Relaxed point defects in AlLuBeO4 (Pnma)

Each is one defect in a periodic cell, named by the atoms that it adds and removes. Nearby atoms may have rearranged, and its site needn't be the most stable one. Unless it was free, the lattice is the bulk crystal's, which may come from another functional.

One O vacancy (Al16Be16Lu16O63), relaxed in r2SCAN:
111
Lattice="0 -5.8987 -9.23 0 0 -18.46 10.3931 11.7974 9.23" pbc="T T T"
Be 0.813 -4.442 -25.771
O 0.775 -4.431 -24.182
O 1.502 -3.131 -21.938
Be 0.816 -4.426 -21.163
Lu 2.329 -1.473 -20.864
O 5.983 1.474 -19.655
O 0.787 -4.429 -19.57
O 3.701 -0.178 -19.636
O 0.649 -1.493 -19.489
Al 0.006 -2.957 -18.459
Lu 2.871 1.462 -18.548
Al 0.035 -0.01 -18.435
Be 6.012 1.476 -18.063
O 1.509 -3.122 -17.314
O 6.704 2.771 -17.289
O 4.562 1.478 -17.18
Be 0.819 -4.42 -16.546
Lu 2.292 -1.405 -16.29
Al 5.196 0.002 -16.156
Al 5.201 2.95 -16.153
O 5.842 4.426 -15.128
O 0.781 -4.427 -14.955
O 3.689 -0.178 -15.024
O 5.982 1.474 -15.038
O 3.7 3.131 -15.016
O 8.892 5.716 -14.978
O 0.652 -1.471 -14.873
Be 4.388 4.425 -14.244
Lu 2.873 1.475 -13.945
Al 0.006 -2.951 -13.842
Al 0.002 0.001 -13.842
Lu 7.521 4.421 -13.748
Be 6.01 1.473 -13.445
O 9.752 7.373 -12.815
O 1.505 -3.131 -12.708
O 1.504 0.18 -12.706
O 6.703 2.765 -12.671
O 4.421 4.423 -12.652
O 6.701 6.08 -12.676
O 4.556 1.473 -12.564
Be 0.822 -4.428 -11.935
Lu 2.326 -1.476 -11.631
Al 5.201 2.948 -11.538
Al 5.2 5.899 -11.541
Lu 8.072 7.371 -11.439
O 5.845 4.425 -10.514
O 3.698 -0.182 -10.4
O 5.982 1.472 -10.423
O 3.702 3.13 -10.403
O 8.9 5.713 -10.363
O 8.894 9.027 -10.362
O 0.803 -4.423 -10.334
O 0.652 -1.482 -10.245
Be 4.387 4.428 -9.633
Lu 2.877 1.478 -9.322
Al 0.009 -2.959 -9.224
Al 0.008 -0.005 -9.225
Lu 7.524 4.422 -9.135
Be 6.009 1.475 -8.83
O 9.758 7.369 -8.203
O 1.512 -3.168 -8.081
O 1.509 0.181 -8.088
O 6.695 2.771 -8.057
O 6.703 6.078 -8.059
O 9.627 10.31 -8.109
O 4.408 4.434 -8.042
O 4.556 1.474 -7.949
Lu 2.325 -1.482 -7.016
Al 5.196 0.001 -6.922
Al 5.182 2.956 -6.929
Lu 8.076 7.374 -6.828
Be 9.588 10.322 -6.518
O 5.829 4.424 -5.9
O 3.694 -0.182 -5.788
O 5.971 1.48 -5.808
O 3.667 3.148 -5.814
O 8.894 5.716 -5.75
O 8.899 9.028 -5.747
O 0.645 -1.478 -5.636
Be 4.367 4.424 -5.023
Lu 2.876 1.487 -4.722
Al 0.003 0 -4.613
Lu 7.513 4.423 -4.525
Be 6.008 1.477 -4.217
O 9.756 7.372 -3.584
O 1.507 0.181 -3.48
O 9.619 10.32 -3.498
O 6.7 2.769 -3.442
O 4.41 4.419 -3.426
O 6.699 6.076 -3.441
O 4.555 1.476 -3.336
Al 5.197 2.946 -2.307
Al 5.196 5.898 -2.308
Lu 8.076 7.365 -2.208
Be 9.59 10.316 -1.904
O 5.84 4.422 -1.283
O 3.696 3.124 -1.164
O 8.912 5.72 -1.122
O 8.902 9.02 -1.13
Be 4.387 4.422 -0.396
Lu 7.525 4.427 0.092
O 9.767 7.361 1.038
O 9.623 10.313 1.119
O 4.417 4.424 1.195
O 6.7 6.08 1.173
Lu 8.067 7.373 2.408
Be 9.585 10.32 2.711
O 8.892 9.027 3.483
Al 10.389 8.852 4.626
O 9.609 10.323 5.732
Be 9.587 10.323 7.327
